Relaxed structures: Pt2Ge on CdSe(0001)

The contact is strained to fit the semiconductor's face, in one or more orientations, and the learned potential PET-MAD chose the terminations. DFT then relaxed each cell, with the semiconductor's middle held.

A periodic cell with two interfaces (Cd24Ge19Pt35Se24), relaxed in r2SCAN:
102
Lattice="0 7.5277 0 -6.5192 -3.7639 0 -2.4347 -2.6971 46.5685" pbc="T T T"
Se -6.519 -1.255 1.332
Se -2.173 -1.255 1.332
Se -4.346 2.509 1.332
Cd -6.519 -3.764 2.212
Cd -4.346 0 2.212
Cd -2.173 3.764 2.212
Se -6.519 -3.764 4.877
Se -4.346 0 4.877
Se -2.173 3.764 4.877
Cd -6.519 -1.255 5.757
Cd -2.173 -1.255 5.757
Cd -4.346 2.509 5.757
Se -6.544 -1.299 8.412
Se -2.127 -1.269 8.404
Se -4.399 2.51 8.416
Cd -4.338 -0.037 9.175
Cd -2.203 3.734 9.224
Cd -6.537 -3.767 9.459
Se -4.249 -0.087 11.804
Se -2.132 3.949 11.93
Se -6.429 -3.664 12.098
Cd -4.317 2.341 12.727
Cd -6.41 -1.064 12.983
Cd -2.184 -0.621 13.427
Ge -2.445 3.6 14.471
Pt -3.114 1.426 15.292
Ge -5.349 -2.181 15.637
Pt -6.861 -0.262 15.634
Ge -5.481 1.762 15.606
Pt -7.129 -3.904 15.684
Pt -2.949 -1.936 15.748
Pt -4.539 -0.135 17.341
Pt -4.477 3.624 17.401
Ge -2.088 -0.163 17.619
Ge -2.005 3.542 17.65
Pt -6.773 -2.084 17.862
Pt -6.757 1.624 17.88
Pt -3.043 -2.048 19.097
Pt -3.061 1.681 19.123
Ge -5.28 -1.081 19.526
Ge -5.274 2.662 19.53
Pt -7.489 -3.899 19.952
Pt -7.516 -0.133 20.018
Pt -3.844 -0.122 21.281
Pt -3.817 3.646 21.27
Ge -2.017 1.729 21.446
Ge -2.017 5.537 21.438
Pt -6.02 -2.075 21.677
Pt -6.028 1.717 21.706
Pt -1.214 -0.142 23.144
Pt -1.212 3.603 23.107
Ge -5.229 -0.225 23.366
Ge -5.222 3.577 23.35
Pt -3.369 -2.096 23.544
Pt -3.402 1.662 23.535
Pt -6.292 1.686 24.834
Pt -6.302 -2.086 24.859
Ge -1.965 -0.995 25.313
Ge -1.99 2.766 25.271
Pt -4.237 -0.168 25.67
Pt -4.246 3.608 25.658
Pt -7.015 -0.127 26.96
Pt -7.026 -3.892 27.11
Ge -5.272 -2.049 27.17
Ge -5.277 1.744 27.152
Pt -2.763 1.644 27.317
Pt -2.742 -2.139 27.35
Pt -4.441 -0.196 28.793
Pt -4.413 3.56 28.843
Pt -7.12 -1.91 29.149
Pt -7.046 1.647 29.165
Ge -1.985 -0.154 29.299
Ge -2.159 3.667 29.766
Ge -5.123 -1.927 30.617
Ge -5.089 1.623 30.633
Pt -6.717 -0.159 31.325
Pt -3.445 -0.15 31.303
Pt -4.043 3.617 31.53
Se -2.471 -0.16 33.583
Se -6.741 -0.117 33.774
Se -4.543 3.578 33.907
Cd -6.806 -2.656 34.477
Cd -2.385 4.929 34.631
Cd -4.535 1.026 34.727
Se -6.79 -2.698 37.186
Se -2.421 4.851 37.295
Se -4.603 1.071 37.36
Cd -4.624 3.617 38.144
Cd -6.792 -0.218 38.151
Cd -2.402 -0.173 38.166
Se -6.781 -0.188 40.812
Se -2.435 -0.188 40.812
Se -4.608 3.576 40.812
Cd -6.781 -2.697 41.692
Cd -4.608 1.067 41.692
Cd -2.435 4.831 41.692
Se -6.781 -2.697 44.356
Se -4.608 1.067 44.356
Se -2.435 4.831 44.356
Cd -6.781 -0.188 45.236
Cd -2.435 -0.188 45.236
Cd -4.608 3.576 45.236
